Relaxed surfaces of AlMo6S8 (P1)

Miller indices refer to the conventional cell with roughly a = 6.5 Å, b = 6.5 Å, c = 6.5 Å, alpha = 95.3°, beta = 95.3°, gamma = 95.3°. A slab's termination, or an adsorbate's site, needn't be the most stable one. Unless it was free, the lattice is the bulk crystal's, which may come from another functional.

A (001) slab (4 Al, 24 Mo and 32 S atoms), relaxed in RPBE with the first 41 atoms held:
60
Lattice="8.7086 0 0 -0.0471 9.9142 0 0 0 27.7631" pbc="T T F"
S 0.792 6.751 7.446
S 5.177 1.838 7.464
Al 4.646 7.19 7.592
S 3.816 5.071 7.889
S 8.222 0.23 8.021
Mo 5.858 9.565 8.143
Mo 1.457 4.554 8.177
S 7.846 3.998 8.491
S 3.387 8.984 8.529
S 2.064 2.368 9.108
S 6.395 7.325 9.108
Mo 6.797 1.792 9.262
Mo 2.419 6.749 9.262
Mo 4.222 1.138 9.621
Mo 8.553 6.095 9.621
Mo 3.169 4.31 10.206
Mo 7.5 9.267 10.206
Mo 0.584 3.688 10.512
Mo 4.915 8.645 10.512
S 5.346 3.083 10.721
S 0.968 8.04 10.721
S 8.302 1.423 11.353
S 3.924 6.38 11.353
Mo 5.92 0.959 11.731
Mo 1.542 5.917 11.731
S 3.529 0.307 11.865
S 7.859 5.264 11.865
S 2.307 3.533 12.378
S 6.638 8.491 12.378
Al 1.563 1.304 12.632
Al 5.894 6.261 12.632
S 6.142 2.008 14.076
S 1.764 6.965 14.076
S 0.541 0.42 14.526
S 4.871 5.377 14.526
Mo 2.491 4.682 14.706
Mo 6.822 9.639 14.706
S 0.166 4.157 15.129
S 4.496 9.114 15.129
S 3.087 2.534 15.699
S 7.418 7.491 15.699
Mo 7.817 1.963 15.892
Mo 3.46 6.95 15.883
Mo 5.266 1.289 16.219
Mo 0.876 6.26 16.235
Mo 4.199 4.53 16.823
Mo 8.488 9.446 16.836
Mo 1.568 3.914 17.126
Mo 5.947 8.742 17.122
S 6.342 3.249 17.365
S 1.974 8.235 17.367
S 0.596 1.625 18.036
Al 2.942 1.812 18.004
S 4.857 6.607 17.956
Mo 2.507 6.06 18.249
Mo 6.919 1.069 18.261
S 0.205 5.428 18.461
S 4.588 0.362 18.567
S 7.534 8.793 18.991
S 3.287 3.817 19.059

A (001) slab (4 Al, 24 Mo and 32 S atoms), relaxed in RPBE with the first 47 atoms held:
60
Lattice="8.7086 0 0 -0.0471 9.9142 0 0 0 27.7631" pbc="T T F"
S 3.289 3.823 6.207
S 7.54 8.794 6.283
S 4.593 0.368 6.701
S 0.199 5.437 6.817
Mo 6.925 1.072 7.023
Mo 2.505 6.061 7.028
S 0.6 1.625 7.244
Al 2.943 1.815 7.258
S 4.853 6.604 7.321
S 6.352 3.252 7.923
S 1.972 8.23 7.921
Mo 1.566 3.915 8.141
Mo 5.948 8.747 8.145
Mo 4.206 4.522 8.444
Mo 8.493 9.446 8.438
Mo 5.245 1.304 9.05
Mo 0.867 6.261 9.05
Mo 7.82 1.959 9.409
Mo 3.442 6.916 9.409
S 3.087 2.534 9.564
S 7.418 7.491 9.564
S 0.166 4.157 10.134
S 4.496 9.114 10.134
Mo 2.491 4.682 10.557
Mo 6.822 9.639 10.557
S 0.541 0.42 10.737
S 4.871 5.377 10.737
S 6.142 2.008 11.187
S 1.764 6.965 11.187
Al 1.563 1.304 12.632
Al 5.894 6.261 12.632
S 2.307 3.533 12.885
S 6.638 8.491 12.885
S 3.529 0.307 13.398
S 7.859 5.264 13.398
Mo 5.92 0.959 13.532
Mo 1.542 5.917 13.532
S 8.302 1.423 13.91
S 3.924 6.38 13.91
S 5.346 3.083 14.543
S 0.968 8.04 14.543
Mo 0.584 3.688 14.751
Mo 4.915 8.645 14.751
Mo 3.169 4.31 15.057
Mo 7.5 9.267 15.057
Mo 4.222 1.138 15.642
Mo 8.553 6.095 15.642
Mo 6.802 1.792 15.974
Mo 2.389 6.739 15.979
S 6.425 7.287 16.1
S 2.06 2.377 16.197
S 3.388 8.979 16.73
S 7.844 3.999 16.771
Mo 1.451 4.56 17.091
Mo 5.866 9.553 17.111
S 8.223 0.232 17.236
S 3.816 5.081 17.367
Al 4.668 7.182 17.614
S 5.192 1.825 17.791
S 0.78 6.756 17.815

A (001) slab with H added as an adsorbate (4 Al, 1 H, 24 Mo and 32 S atoms), relaxed in RPBE with the first 47 atoms held:
61
Lattice="8.7086 0 0 -0.0471 9.9142 0 0 0 27.7631" pbc="T T F"
S 3.289 3.823 6.207
S 7.54 8.794 6.283
S 4.593 0.368 6.701
S 0.199 5.437 6.817
Mo 6.925 1.072 7.023
Mo 2.505 6.061 7.028
S 0.6 1.625 7.244
Al 2.943 1.815 7.258
S 4.853 6.604 7.321
S 6.352 3.252 7.923
S 1.972 8.23 7.921
Mo 1.566 3.915 8.141
Mo 5.948 8.747 8.145
Mo 4.206 4.522 8.444
Mo 8.493 9.446 8.438
Mo 5.245 1.304 9.05
Mo 0.867 6.261 9.05
Mo 7.82 1.959 9.409
Mo 3.442 6.916 9.409
S 3.087 2.534 9.564
S 7.418 7.491 9.564
S 0.166 4.157 10.134
S 4.496 9.114 10.134
Mo 2.491 4.682 10.557
Mo 6.822 9.639 10.557
S 0.541 0.42 10.737
S 4.871 5.377 10.737
S 6.142 2.008 11.187
S 1.764 6.965 11.187
Al 1.563 1.304 12.632
Al 5.894 6.261 12.632
S 2.307 3.533 12.885
S 6.638 8.491 12.885
S 3.529 0.307 13.398
S 7.859 5.264 13.398
Mo 5.92 0.959 13.532
Mo 1.542 5.917 13.532
S 8.302 1.423 13.91
S 3.924 6.38 13.91
S 5.346 3.083 14.543
S 0.968 8.04 14.543
Mo 0.584 3.688 14.751
Mo 4.915 8.645 14.751
Mo 3.169 4.31 15.057
Mo 7.5 9.267 15.057
Mo 4.222 1.138 15.642
Mo 8.553 6.095 15.642
Mo 6.81 1.785 15.973
Mo 2.402 6.747 15.987
S 2.056 2.367 16.194
S 6.37 7.291 16.194
S 7.846 3.999 16.771
S 3.475 8.912 16.833
Mo 1.459 4.554 17.078
Mo 5.886 9.581 17.11
S 8.256 0.216 17.221
S 3.838 5.058 17.325
S 5.168 1.836 17.782
S 0.797 6.757 17.808
Al 4.697 7.106 17.857
H 5.064 7.331 19.389

A (001) slab with H added as an adsorbate (4 Al, 1 H, 24 Mo and 32 S atoms), relaxed in RPBE with the first 41 atoms held:
61
Lattice="8.7086 0 0 -0.0471 9.9142 0 0 0 27.7631" pbc="T T F"
S 0.792 6.751 7.446
S 5.177 1.838 7.464
Al 4.646 7.19 7.592
S 3.816 5.071 7.889
S 8.222 0.23 8.021
Mo 5.858 9.565 8.143
Mo 1.457 4.554 8.177
S 7.846 3.998 8.491
S 3.387 8.984 8.529
S 2.064 2.368 9.108
S 6.395 7.325 9.108
Mo 6.797 1.792 9.262
Mo 2.419 6.749 9.262
Mo 4.222 1.138 9.621
Mo 8.553 6.095 9.621
Mo 3.169 4.31 10.206
Mo 7.5 9.267 10.206
Mo 0.584 3.688 10.512
Mo 4.915 8.645 10.512
S 5.346 3.083 10.721
S 0.968 8.04 10.721
S 8.302 1.423 11.353
S 3.924 6.38 11.353
Mo 5.92 0.959 11.731
Mo 1.542 5.917 11.731
S 3.529 0.307 11.865
S 7.859 5.264 11.865
S 2.307 3.533 12.378
S 6.638 8.491 12.378
Al 1.563 1.304 12.632
Al 5.894 6.261 12.632
S 6.142 2.008 14.076
S 1.764 6.965 14.076
S 0.541 0.42 14.526
S 4.871 5.377 14.526
Mo 2.491 4.682 14.706
Mo 6.822 9.639 14.706
S 0.166 4.157 15.129
S 4.496 9.114 15.129
S 3.087 2.534 15.699
S 7.418 7.491 15.699
Mo 7.806 1.968 15.865
Mo 3.457 6.985 15.867
Mo 5.231 1.307 16.204
Mo 0.879 6.228 16.252
Mo 4.194 4.496 16.797
Mo 8.448 9.45 16.843
Mo 1.609 3.843 17.116
Mo 5.885 8.661 17.12
S 6.347 3.275 17.322
S 1.942 8.212 17.381
S 4.825 6.59 17.914
S 0.534 1.626 18.012
Mo 6.849 1.091 18.226
Mo 2.486 6.028 18.27
S 4.479 0.438 18.434
S 0.213 5.349 18.464
S 3.345 3.827 19.024
S 7.426 8.824 18.992
Al 2.61 1.633 19.213
H 2.241 1.185 20.686
